Relaxed point defects in Mg2Zr5O12 (P1)

Each is one defect in a periodic cell, named by the atoms that it adds and removes. Nearby atoms may have rearranged, and its site needn't be the most stable one. Unless it was free, the lattice is the bulk crystal's, which may come from another functional.

One O vacancy (Mg12O71Zr30, charge -2), loosely relaxed in r2SCAN:
113
Lattice="6.0624 -7.3391 5.9497 6.0661 7.3804 -5.9027 3.0878 3.667 11.8385" pbc="T T T"
Zr 5.145 5.028 -3.523
O 5.855 5.864 -1.829
Zr 7.876 5.734 -1.744
O 8.396 3.889 -0.985
Zr 10.12 2.598 -0.807
Zr 4.031 2.55 -0.686
O 10.166 0.557 -0.378
O 6.342 2.062 -0.448
Mg 6.064 0.056 0.081
Mg 12.12 0.077 0.09
O 4.925 4.151 0.351
O 1.917 -0.542 0.477
O 8.003 -0.501 0.522
O 7.026 5.667 0.495
Zr 7.07 3.547 0.707
O 8.93 2.405 1.073
O 7.925 8.534 1.052
Zr 3.286 0.646 1.72
Zr 9.328 0.487 1.836
Zr 8.345 6.618 1.816
O 5.285 -0.006 1.994
O 11.291 0.066 1.995
Zr 4.195 3.776 2.268
Zr 5.124 -2.216 2.36
Zr 10.215 3.863 2.376
O 7.186 -3.085 2.545
O 3.204 -1.612 2.537
O 6.252 3.026 2.52
O 8.294 4.558 2.545
O 9.28 -1.589 2.579
O 3.886 1.984 3.332
O 9.998 1.967 3.375
O 9.013 8.092 3.358
O 1.82 0.402 3.483
O 7.894 0.395 3.503
Mg 6.005 1.186 3.47
Mg 12.07 1.201 3.52
O 6.902 6.533 3.473
O 5.832 -1.549 4.135
O 4.869 4.551 4.114
O 10.914 4.611 4.132
Zr 7.844 -1.663 4.233
Zr 6.849 4.474 4.189
O 8.395 -3.486 5.015
O 7.421 2.65 4.951
Zr 3.061 1.327 5.061
Zr 9.127 1.358 5.117
Zr 8.145 7.47 5.111
O 6.206 -5.257 5.428
O 5.288 0.875 5.42
O 3.146 -0.697 5.52
O 9.206 -0.673 5.536
O 11.355 0.888 5.48
O 8.201 5.449 5.533
O 10.35 7.002 5.465
Mg 5.073 -1.184 5.972
Mg 11.154 -1.155 5.982
Mg 10.135 4.958 5.982
O 3.882 2.837 6.335
O 4.84 -3.273 6.353
O 7.005 -1.694 6.409
O 9.952 2.859 6.363
O 6.011 4.403 6.436
O 12.072 4.437 6.439
O 8.932 8.963 6.374
Zr 6.077 2.322 6.642
Zr 7.073 -3.84 6.653
Zr 12.148 2.345 6.668
O 7.928 1.165 6.984
O 6.912 7.273 6.968
Zr 8.354 -0.769 7.725
Zr 7.338 5.376 7.787
O 4.256 -1.203 7.904
O 10.319 -1.18 7.907
O 9.323 4.899 7.919
Zr 3.16 2.606 8.265
Zr 9.22 2.624 8.296
O 8.287 -2.872 8.394
O 5.181 1.802 8.415
O 11.264 1.819 8.448
O 10.281 7.928 8.44
O 6.174 -4.327 8.452
O 7.288 3.288 8.472
O 13.346 3.326 8.481
O 9.021 0.717 9.278
O 8.041 6.833 9.269
O 6.909 -0.853 9.371
Mg 5.022 -0.027 9.428
Mg 11.07 -0.039 9.436
O 5.887 5.277 9.369
O 11.959 5.304 9.407
Mg 10.062 6.096 9.44
O 3.811 3.364 10.022
Zr 6.865 -2.895 10.088
Zr 11.923 3.249 10.141
Zr 5.841 3.267 10.146
O 9.909 3.344 10.058
O 6.393 1.376 10.81
O 7.398 -4.703 10.869
O 12.471 1.418 10.869
Zr 8.13 0.121 11.016
O 8.199 -1.914 11.427
O 10.366 -0.374 11.392
O 7.212 4.137 11.449
Mg 10.14 -2.419 11.884
O 8.964 1.606 12.263
Zr 5.099 1.089 12.57
Zr 11.152 1.077 12.594
O 6.931 -0.067 12.873
Zr 7.334 -1.968 13.662
O 9.302 -2.433 13.817
O 7.996 -0.501 15.174
Mg 10.062 -1.275 15.348

One O vacancy (Mg12O71Zr30, charge -1, atomic moments summing to 0.6 μB), relaxed in r2SCAN:
113
Lattice="6.0624 -7.3391 5.9497 6.0661 7.3804 -5.9027 3.0878 3.667 11.8385" pbc="T T T"
Zr 5.15 5.052 -3.538
O 5.848 5.85 -1.819
Zr 7.868 5.727 -1.737
O 8.398 3.881 -0.987
Zr 10.122 2.593 -0.805
Zr 4.069 2.56 -0.744
O 4.101 0.512 -0.371
O 10.174 0.559 -0.378
O 6.312 2.074 -0.449
Mg 6.061 0.05 0.079
Mg 12.122 0.075 0.086
O 4.916 4.126 0.377
O 1.92 -0.52 0.472
O 8.001 -0.497 0.522
O 7.023 5.657 0.493
Zr 7.082 3.551 0.718
O 8.923 2.401 1.07
O 7.925 8.53 1.05
Zr 9.328 0.485 1.839
Zr 3.288 0.584 1.751
Zr 8.341 6.616 1.819
O 5.268 0.006 1.999
O 11.293 0.052 2
Zr 4.188 3.812 2.298
Zr 5.132 -2.247 2.37
Zr 10.215 3.859 2.381
O 3.209 -1.607 2.528
O 6.223 3.026 2.512
O 8.285 4.546 2.544
O 7.194 -3.096 2.553
O 9.278 -1.592 2.578
O 3.876 1.976 3.311
O 9.999 1.962 3.372
O 9.015 8.089 3.357
O 1.821 0.389 3.473
O 7.895 0.387 3.504
Mg 6.016 1.189 3.482
Mg 12.071 1.202 3.523
O 6.902 6.528 3.474
O 5.837 -1.552 4.133
O 4.859 4.557 4.117
O 10.906 4.615 4.132
Zr 7.85 -1.667 4.231
Zr 6.853 4.473 4.197
O 7.413 2.643 4.939
O 8.418 -3.49 5.037
Zr 3.059 1.331 5.068
Zr 9.131 1.354 5.119
Zr 8.144 7.474 5.108
O 6.242 -5.261 5.444
O 5.282 0.875 5.417
O 3.141 -0.693 5.514
O 9.2 -0.677 5.547
O 11.351 0.88 5.482
O 8.2 5.449 5.534
O 10.357 7.002 5.468
Mg 5.068 -1.186 5.97
Mg 11.147 -1.161 5.987
Mg 10.136 4.957 5.983
O 3.881 2.832 6.334
O 4.852 -3.283 6.356
O 6.997 -1.699 6.417
O 9.949 2.856 6.365
O 6.013 4.399 6.433
O 12.073 4.428 6.434
O 8.943 8.971 6.362
Zr 6.077 2.315 6.641
Zr 7.068 -3.824 6.659
Zr 12.145 2.337 6.67
O 7.923 1.166 6.984
O 6.922 7.279 6.971
Zr 8.347 -0.764 7.733
Zr 7.342 5.376 7.77
O 4.248 -1.212 7.899
O 10.316 -1.196 7.919
O 9.319 4.905 7.916
Zr 3.158 2.602 8.263
Zr 9.221 2.621 8.299
O 8.284 -2.867 8.405
O 5.187 1.799 8.419
O 10.281 7.938 8.439
O 6.174 -4.324 8.455
O 11.26 1.82 8.453
O 7.287 3.294 8.478
O 13.346 3.319 8.482
O 9.02 0.715 9.279
O 8.045 6.84 9.266
O 6.907 -0.853 9.382
Mg 5.016 -0.045 9.423
Mg 11.072 -0.035 9.442
O 5.9 5.283 9.392
O 11.961 5.301 9.408
Mg 10.073 6.097 9.434
O 3.828 3.367 10.014
Zr 6.858 -2.897 10.102
Zr 5.846 3.247 10.131
Zr 11.922 3.248 10.143
O 9.905 3.352 10.06
O 6.408 1.39 10.823
O 7.394 -4.715 10.863
O 12.469 1.415 10.871
Zr 8.139 0.114 11.023
O 8.2 -1.919 11.432
O 10.361 -0.372 11.398
Mg 10.138 -2.419 11.893
O 8.963 1.607 12.278
Zr 5.098 1.087 12.566
Zr 11.154 1.078 12.598
O 6.931 -0.073 12.879
Zr 7.333 -1.979 13.659
O 9.303 -2.443 13.818
O 8.007 -0.514 15.179
Mg 10.062 -1.295 15.347

One O vacancy (Mg12O71Zr30, charge +1, atomic moments summing to 0.4 μB), loosely relaxed in r2SCAN:
113
Lattice="6.0624 -7.3391 5.9497 6.0661 7.3804 -5.9027 3.0878 3.667 11.8385" pbc="T T T"
Zr 5.179 5.087 -3.556
O 5.896 5.897 -1.836
Zr 7.892 5.696 -1.723
O 8.385 3.869 -0.977
Zr 4.085 2.58 -0.812
Zr 10.126 2.579 -0.792
O 4.109 0.535 -0.394
O 6.273 2.086 -0.442
Mg 6.064 0.056 0.076
O 4.906 4.126 0.372
O 1.93 -0.526 0.475
O 8.005 -0.489 0.518
O 7.011 5.638 0.503
Zr 7.067 3.545 0.746
O 7.943 8.521 1.021
O 8.918 2.394 1.065
O 2.968 2.412 1.168
Zr 3.253 0.434 1.74
Zr 9.356 0.479 1.829
Zr 8.318 6.599 1.828
O 11.328 0.04 1.995
O 5.213 0.102 2.023
Zr 4.155 3.968 2.308
Zr 5.158 -2.305 2.398
Zr 10.212 3.853 2.388
O 3.219 -1.617 2.532
O 6.067 2.986 2.499
O 8.242 4.494 2.545
O 7.202 -3.099 2.553
O 9.298 -1.597 2.567
O 9.002 8.086 3.348
O 1.932 0.458 3.449
O 10.017 1.953 3.361
O 7.937 0.375 3.485
Mg 6.124 1.179 3.496
Mg 12.09 1.203 3.529
O 6.889 6.511 3.467
O 5.854 -1.514 4.115
O 4.827 4.575 4.117
O 10.895 4.606 4.13
Zr 7.872 -1.668 4.221
Zr 6.846 4.472 4.221
O 7.387 2.615 4.886
O 8.413 -3.491 5.007
Zr 3.049 1.337 5.106
Zr 9.149 1.35 5.112
Zr 8.134 7.479 5.1
O 5.211 0.929 5.32
O 6.301 -5.274 5.493
O 3.13 -0.699 5.516
O 11.355 0.881 5.481
O 8.192 5.445 5.524
O 10.356 6.987 5.454
O 9.202 -0.677 5.552
Mg 6.062 -7.317 5.973
Mg 5.051 -1.204 5.953
Mg 11.152 -1.148 5.967
Mg 10.129 4.949 5.979
O 3.874 2.848 6.34
O 8.959 8.971 6.343
O 4.884 -3.295 6.354
O 6.982 -1.699 6.42
O 9.942 2.855 6.363
O 6.012 4.399 6.405
O 12.066 4.43 6.436
Zr 6.06 2.324 6.615
Zr 7.063 -3.795 6.679
Zr 12.136 2.345 6.672
O 7.89 1.171 6.957
O 6.937 7.288 6.968
Zr 7.34 5.383 7.746
Zr 8.302 -0.723 7.751
O 4.219 -1.242 7.895
O 10.298 -1.207 7.929
O 9.306 4.917 7.914
Zr 3.162 2.609 8.272
Zr 9.221 2.635 8.299
O 6.187 -4.323 8.449
O 5.194 1.776 8.397
O 7.273 3.295 8.445
O 10.284 7.926 8.432
O 8.252 -2.798 8.452
O 11.251 1.824 8.451
O 13.344 3.305 8.473
O 9.005 0.729 9.273
O 8.037 6.858 9.28
O 6.887 -0.826 9.4
Mg 4.995 -0.062 9.405
O 5.922 5.297 9.396
O 11.974 5.302 9.418
Mg 10.084 6.087 9.436
Mg 11.075 -0.003 9.457
O 3.864 3.364 10.009
Zr 6.848 -2.882 10.127
Zr 5.876 3.224 10.092
Zr 11.92 3.248 10.14
O 9.903 3.375 10.054
O 6.419 1.402 10.842
O 7.392 -4.714 10.861
O 12.457 1.404 10.857
Zr 8.141 0.123 11.035
O 8.191 -1.908 11.448
O 10.345 -0.353 11.402
O 13.282 4.218 11.459
Mg 10.121 -2.404 11.908
O 8.948 1.632 12.314
Zr 5.094 1.04 12.546
Zr 11.161 1.09 12.6
O 6.931 -0.08 12.896
Zr 7.335 -1.993 13.662
O 9.305 -2.441 13.836
O 8.028 -0.518 15.205
Mg 10.081 -1.298 15.366

One O vacancy (Mg12O71Zr30, charge -4), loosely relaxed in r2SCAN:
113
Lattice="6.0624 -7.3391 5.9497 6.0661 7.3804 -5.9027 3.0878 3.667 11.8385" pbc="T T T"
Zr 5.123 5.038 -3.539
O 5.808 5.817 -1.812
Zr 7.844 5.709 -1.687
O 8.424 3.906 -0.976
Zr 10.123 2.618 -0.783
Zr 4.097 2.66 -0.635
O 6.297 2.153 -0.528
O 4.113 0.532 -0.356
Mg 6.06 0.092 0.045
Mg 12.108 0.09 0.091
O 7.023 5.722 0.435
O 1.91 -0.502 0.467
O 7.991 -0.456 0.494
Zr 6.942 3.573 0.831
O 2.651 2.322 1.047
O 8.998 2.402 1.082
O 7.929 8.549 1.061
Zr 3.341 0.526 1.762
Zr 9.327 0.514 1.842
Zr 8.343 6.625 1.797
O 5.327 -0.072 1.977
O 11.292 0.055 2.011
Zr 4.225 3.772 2.217
Zr 5.133 -2.249 2.324
Zr 10.207 3.852 2.356
O 3.201 -1.581 2.519
O 9.256 -1.596 2.52
O 8.284 4.574 2.503
O 6.339 2.842 2.646
O 3.98 1.861 3.335
O 10 1.968 3.391
O 9.034 8.095 3.355
O 1.802 0.387 3.493
O 7.905 0.389 3.493
Mg 6.001 1.099 3.513
Mg 12.068 1.227 3.52
O 6.931 6.572 3.454
O 5.816 -1.544 4.112
Zr 6.805 4.445 4.09
O 4.84 4.586 4.091
O 10.879 4.606 4.128
Zr 7.836 -1.675 4.198
O 8.28 -3.544 4.804
Zr 3.069 1.343 5.044
O 7.456 2.66 5.014
Zr 9.115 1.351 5.134
Zr 8.133 7.443 5.096
O 6.23 -5.255 5.486
O 3.159 -0.675 5.508
O 9.21 -0.69 5.488
O 5.321 0.85 5.475
O 11.363 0.892 5.479
O 8.192 5.445 5.506
O 10.361 7.008 5.469
Mg 5.079 -1.182 5.97
Mg 11.147 -1.158 6.002
Mg 10.112 4.95 5.98
O 4.874 -3.241 6.346
O 3.889 2.833 6.33
O 7.021 -1.691 6.375
O 9.964 2.852 6.386
O 8.94 8.967 6.365
O 6.003 4.396 6.451
O 12.058 4.442 6.456
Zr 6.123 2.317 6.65
Zr 7.128 -3.776 6.676
Zr 12.153 2.349 6.666
O 6.911 7.275 6.95
O 7.941 1.13 7.001
Zr 8.424 -0.871 7.705
Zr 7.315 5.372 7.784
O 4.261 -1.187 7.894
O 10.411 -1.113 7.881
O 9.307 4.936 7.913
Zr 3.174 2.606 8.261
Zr 9.224 2.582 8.302
O 6.157 -4.315 8.446
O 5.197 1.829 8.439
O 10.273 7.934 8.439
O 11.284 1.839 8.461
O 7.313 3.275 8.49
O 13.36 3.338 8.483
O 8.253 -2.817 8.562
O 9.056 0.699 9.286
O 5.849 5.22 9.321
O 7.973 6.866 9.279
O 6.884 -0.809 9.432
Mg 5.012 -0.019 9.419
Mg 11.095 -0.042 9.435
O 11.96 5.314 9.404
Mg 10.066 6.122 9.431
O 3.807 3.343 10.033
O 9.905 3.366 10.043
Zr 6.849 -2.866 10.102
Zr 5.839 3.286 10.144
Zr 11.925 3.275 10.131
O 6.403 1.415 10.847
O 7.397 -4.699 10.873
O 12.474 1.437 10.864
Zr 8.123 0.114 10.998
O 10.374 -0.37 11.391
O 13.265 4.222 11.449
O 8.192 -1.902 11.481
Mg 10.152 -2.42 11.876
O 8.958 1.623 12.216
Zr 5.079 1.105 12.564
Zr 11.145 1.11 12.558
O 6.93 -0.05 12.893
Zr 7.355 -1.966 13.664
O 9.316 -2.433 13.833
O 10.229 0.594 14.303
O 8.018 -0.509 15.184
Mg 10.091 -1.223 15.386

One O vacancy (Mg12O71Zr30, charge -3, atomic moments summing to 0.7 μB), loosely relaxed in r2SCAN:
113
Lattice="6.0624 -7.3391 5.9497 6.0661 7.3804 -5.9027 3.0878 3.667 11.8385" pbc="T T T"
Zr 5.125 5.041 -3.539
O 5.813 5.825 -1.812
Zr 7.845 5.71 -1.701
O 8.417 3.905 -0.975
Zr 10.114 2.615 -0.792
Zr 4.115 2.636 -0.648
O 6.31 2.14 -0.533
O 4.116 0.524 -0.36
Mg 6.064 0.077 0.048
Mg 12.108 0.084 0.088
O 1.915 -0.501 0.465
O 7.997 -0.464 0.495
O 6.995 5.687 0.461
Zr 6.966 3.559 0.807
O 2.662 2.349 1.04
O 8.975 2.401 1.082
O 7.924 8.543 1.057
Zr 3.344 0.532 1.758
Zr 9.324 0.509 1.839
Zr 8.339 6.621 1.804
O 5.331 -0.065 1.983
O 11.289 0.057 2.008
Zr 4.224 3.749 2.238
Zr 5.138 -2.246 2.331
Zr 10.206 3.863 2.365
O 3.204 -1.579 2.521
O 9.258 -1.59 2.531
O 8.279 4.57 2.515
O 6.324 2.899 2.648
O 3.978 1.874 3.34
O 10.006 1.971 3.387
O 9.026 8.087 3.351
O 1.807 0.387 3.491
O 7.906 0.401 3.496
Mg 6.003 1.118 3.508
Mg 12.07 1.225 3.52
O 6.919 6.553 3.464
O 5.824 -1.547 4.121
Zr 6.824 4.452 4.136
O 4.859 4.6 4.088
O 10.893 4.617 4.127
Zr 7.84 -1.671 4.202
O 8.293 -3.532 4.834
O 7.456 2.662 5.017
Zr 3.063 1.335 5.051
Zr 9.121 1.36 5.124
Zr 8.141 7.455 5.099
O 6.229 -5.26 5.479
O 3.142 -0.686 5.519
O 9.201 -0.68 5.51
O 5.316 0.848 5.473
O 11.36 0.894 5.478
O 8.2 5.449 5.51
O 10.361 7.01 5.472
Mg 5.075 -1.184 5.971
Mg 11.139 -1.141 5.989
Mg 10.122 4.956 5.98
O 4.867 -3.249 6.348
O 3.888 2.833 6.327
O 7.023 -1.697 6.394
O 9.963 2.857 6.379
O 6.006 4.399 6.44
O 12.066 4.442 6.449
O 8.942 8.969 6.367
Zr 7.092 -3.793 6.663
Zr 6.108 2.315 6.652
Zr 12.152 2.351 6.669
O 7.941 1.142 7.002
O 6.917 7.277 6.956
Zr 8.396 -0.822 7.721
Zr 7.314 5.373 7.786
O 4.255 -1.197 7.896
O 10.371 -1.155 7.872
O 9.305 4.931 7.912
Zr 3.168 2.607 8.259
Zr 9.226 2.599 8.297
O 6.16 -4.313 8.445
O 5.192 1.822 8.435
O 10.274 7.938 8.441
O 8.261 -2.803 8.516
O 11.278 1.826 8.455
O 7.307 3.277 8.485
O 13.356 3.334 8.477
O 9.051 0.698 9.278
O 5.856 5.226 9.334
O 7.981 6.861 9.283
O 6.889 -0.812 9.415
Mg 11.083 -0.059 9.428
Mg 5.011 -0.025 9.421
O 11.964 5.313 9.4
Mg 10.073 6.114 9.42
O 3.808 3.339 10.03
O 9.909 3.364 10.042
Zr 6.861 -2.873 10.096
Zr 5.838 3.276 10.14
Zr 11.929 3.268 10.131
O 6.404 1.408 10.841
O 7.399 -4.702 10.865
O 12.482 1.435 10.864
Zr 8.127 0.118 11.004
O 10.372 -0.369 11.388
O 13.264 4.227 11.447
O 8.194 -1.902 11.468
Mg 10.149 -2.417 11.875
O 8.961 1.622 12.22
Zr 5.085 1.105 12.565
Zr 11.149 1.104 12.56
O 6.936 -0.049 12.892
Zr 7.355 -1.965 13.663
O 9.316 -2.435 13.832
O 10.238 0.596 14.312
O 8.02 -0.508 15.187
Mg 10.094 -1.222 15.382

One O vacancy (Mg24O143Zr60, charge +2), relaxed in r2SCAN:
227
Lattice="8.0461 -12.2231 0.0484 -0.9946 -8.5976 11.8399 -9.1521 -3.6877 -11.8619" pbc="T T T"
Mg -1.115 -15.883 -11.805
Zr -7.148 -6.336 -11.17
Zr -4.899 -9.346 -10.049
O -1.889 -15.895 -9.872
Zr -3.011 -12.084 -9.468
O -8.021 -6.82 -9.372
O -0.945 -12.875 -9.288
O -4.946 -11.415 -9.312
O -5.947 -5.296 -9.349
O -3.193 -13.988 -8.496
O -4.212 -7.861 -8.511
O 0.955 -15.342 -8.376
O -6.33 -9.423 -8.384
Mg -1.128 -14.736 -8.338
O -1.236 -17.374 -7.749
O -2.325 -11.324 -7.726
Zr -7.297 -5.385 -7.686
Zr -0.309 -11.426 -7.628
O 0.267 -13.254 -6.883
O -6.819 -7.184 -6.946
Zr -4.083 -14.587 -6.752
Zr -5.081 -8.487 -6.758
Zr 1.886 -14.59 -6.593
O -1.841 -15.057 -6.387
O -2.873 -8.947 -6.399
O -5.031 -10.506 -6.331
O -6.027 -4.398 -6.32
Mg -2.067 -17.105 -5.869
Mg -3.095 -10.986 -5.876
Mg -4.095 -4.915 -5.921
O -2.278 -19.213 -5.483
O -3.266 -13.086 -5.497
O 2.752 -13.05 -5.452
O -7.221 -11.549 -5.456
O -4.269 -6.967 -5.528
O -2.155 -5.39 -5.458
O -0.154 -17.67 -5.386
O -1.156 -11.498 -5.433
Zr -1.108 -13.586 -5.185
Zr -8.14 -7.533 -5.21
Zr -2.063 -7.492 -5.214
O -5.293 -14.775 -4.885
O 0.763 -14.782 -4.872
O -6.283 -8.65 -4.894
O -0.219 -8.625 -4.874
Zr -4.88 -16.692 -4.113
Zr 1.164 -16.714 -4.054
Zr -5.887 -10.573 -4.132
Zr 0.181 -10.537 -4.1
O -3.92 -11.032 -3.952
O -4.899 -4.903 -3.987
O -2.91 -17.153 -3.936
O 2.15 -10.998 -3.918
Zr -4.003 -13.321 -3.563
Zr -4.971 -7.199 -3.587
Zr 1.078 -7.169 -3.563
Zr -3 -19.434 -3.545
Zr 2.066 -13.28 -3.513
O -0.953 -20.252 -3.363
O -1.97 -14.121 -3.409
O 4.094 -14.128 -3.442
O -5.948 -12.648 -3.414
O 0.118 -12.635 -3.394
O -2.953 -8.011 -3.438
O -6.913 -6.535 -3.373
O -0.87 -6.499 -3.413
O -4.207 -15.222 -2.58
O 1.84 -15.201 -2.568
O -5.189 -9.102 -2.588
O 0.857 -9.072 -2.57
O -7.313 -10.645 -2.47
O -1.254 -10.641 -2.453
O -2.237 -4.51 -2.477
Mg -4.128 -3.733 -2.464
O -0.27 -16.776 -2.418
Mg -2.158 -15.976 -2.413
Mg -9.215 -9.901 -2.45
Mg -3.142 -9.857 -2.437
Mg 2.923 -9.821 -2.411
O -4.276 -6.41 -1.865
O -2.316 -18.693 -1.792
Zr -7.376 -12.726 -1.797
O -3.324 -12.571 -1.811
O 2.778 -12.554 -1.786
Zr -2.272 -6.568 -1.754
O 1.76 -6.433 -1.809
Zr -0.301 -18.818 -1.682
Zr -1.306 -12.685 -1.724
Zr 4.792 -12.663 -1.712
O -6.816 -14.544 -1.026
O -0.758 -14.519 -0.997
O 5.322 -14.496 -0.991
O -1.767 -8.415 -1.01
O 4.338 -8.376 -0.977
O 0.273 -20.651 -0.868
Zr -1.012 -3.568 -0.856
Zr -5.09 -15.819 -0.834
Zr 0.977 -15.787 -0.807
Zr -6.045 -9.691 -0.85
Zr -0.013 -9.683 -0.828
O -2.889 -16.285 -0.455
O 3.205 -16.266 -0.463
O -3.876 -10.193 -0.469
O 2.211 -10.164 -0.462
O 1.209 -4.064 -0.501
O -1.819 -22.435 -0.413
O -5.033 -17.853 -0.409
O 1.037 -17.817 -0.364
O -6.048 -11.738 -0.432
O 0.056 -11.717 -0.397
O 6.122 -11.681 -0.392
O -0.944 -5.593 -0.424
Mg -3.101 -18.337 0.047
Mg 3.004 -18.275 0.007
Mg -4.082 -12.212 0.04
Mg 0.981 -6.108 0.036
Mg 2.005 -12.201 0.058
O -5.208 -8.113 0.29
O -3.244 -20.456 0.444
O 1.803 -14.295 0.431
O -8.225 -12.826 0.411
O 0.793 -8.19 0.426
O -0.187 -2.074 0.403
O -1.17 -18.851 0.508
O -4.301 -14.29 0.45
O -2.148 -12.748 0.488
O 3.946 -12.734 0.513
O -3.123 -6.627 0.469
O 2.923 -6.626 0.498
Zr -2.076 -14.833 0.726
Zr 4.007 -14.822 0.736
Zr -3.057 -8.729 0.704
Zr 3 -8.717 0.736
Zr -1.102 -20.946 0.771
O -6.304 -16.03 1.027
O -1.232 -9.88 1.039
O -2.207 -3.75 1.021
O -0.242 -15.971 1.051
O 4.853 -9.849 1.072
O -7.064 -9.856 1.275
Zr -6.902 -11.889 1.631
Zr 0.139 -17.855 1.824
Zr -0.78 -11.791 1.792
Zr 5.277 -11.763 1.837
Zr -1.827 -5.661 1.794
O -3.923 -18.392 1.969
O 2.173 -18.326 1.979
O 1.188 -12.246 1.98
O -4.956 -12.143 2.005
O 0.133 -6.141 1.973
Zr 2.092 -20.411 2.251
Zr -4.99 -14.586 2.372
Zr 1.091 -14.514 2.369
Zr 7.166 -14.508 2.39
O -4.115 -9.291 2.444
Zr 0.064 -8.418 2.358
O 0.124 -19.932 2.535
O -2.958 -15.363 2.51
O 3.123 -15.318 2.52
O -0.854 -13.866 2.523
O 2.107 -9.21 2.515
O -1.916 -7.79 2.516
O 5.233 -13.834 2.567
O 0.874 -16.433 3.346
O -0.116 -10.324 3.33
O -1.128 -4.177 3.339
O -2.191 -11.895 3.448
Mg -3.968 -11.082 3.436
O -1.269 -17.977 3.472
O 4.782 -17.991 3.49
Mg -3.161 -17.219 3.488
Mg 2.932 -17.124 3.529
O 3.835 -11.85 3.483
Mg 1.944 -11.066 3.5
Mg 0.92 -4.974 3.491
O 2.69 -20.015 4.137
O -4.297 -13.769 4.08
O 1.776 -13.779 4.121
O 0.752 -7.664 4.103
Zr -2.272 -13.934 4.185
Zr 3.794 -13.898 4.216
Zr -3.306 -7.803 4.189
Zr 2.77 -7.788 4.198
O -2.753 -9.66 4.837
O -1.732 -15.755 4.923
O 4.322 -15.746 4.934
O 3.336 -9.62 4.925
Zr -0.002 -17.03 5.105
Zr 6.047 -17.019 5.13
Zr -0.982 -10.932 5.081
O -5.004 -11.259 5.174
O 0.042 -19.056 5.53
O 2.222 -17.533 5.46
O -0.935 -12.959 5.515
O 5.147 -12.927 5.535
O 1.215 -11.403 5.451
O -1.956 -6.837 5.492
O 0.216 -5.288 5.452
Mg 1.962 -19.561 5.985
Mg 1.005 -13.45 5.969
Mg -0.009 -7.331 5.951
O 0.822 -15.543 6.345
O -0.204 -9.428 6.33
O 3.914 -20.109 6.413
O 2.949 -13.976 6.419
Zr 2.017 -9.954 6.637
Zr -4.091 -9.95 6.571
Zr 3.008 -16.071 6.661
O -2.271 -11.119 6.906
O 4.853 -17.208 6.999
Zr -1.809 -13.022 7.706
Zr 5.252 -19.118 7.761
O 0.167 -13.488 7.887
O -0.832 -7.359 7.871
Zr -0.929 -9.655 8.253
O 2.117 -16.576 8.441
O 1.118 -10.456 8.42
O -2.868 -8.981 8.404
O 4.213 -15.083 8.474
O -1.128 -11.551 9.226
O 5.953 -17.667 9.304
O 3.821 -19.206 9.405
O 2.829 -13.092 9.397
Mg 0.936 -12.319 9.39
O -0.24 -8.887 9.992
Zr 2.781 -15.142 10.124
Zr 5.054 -18.248 11.042
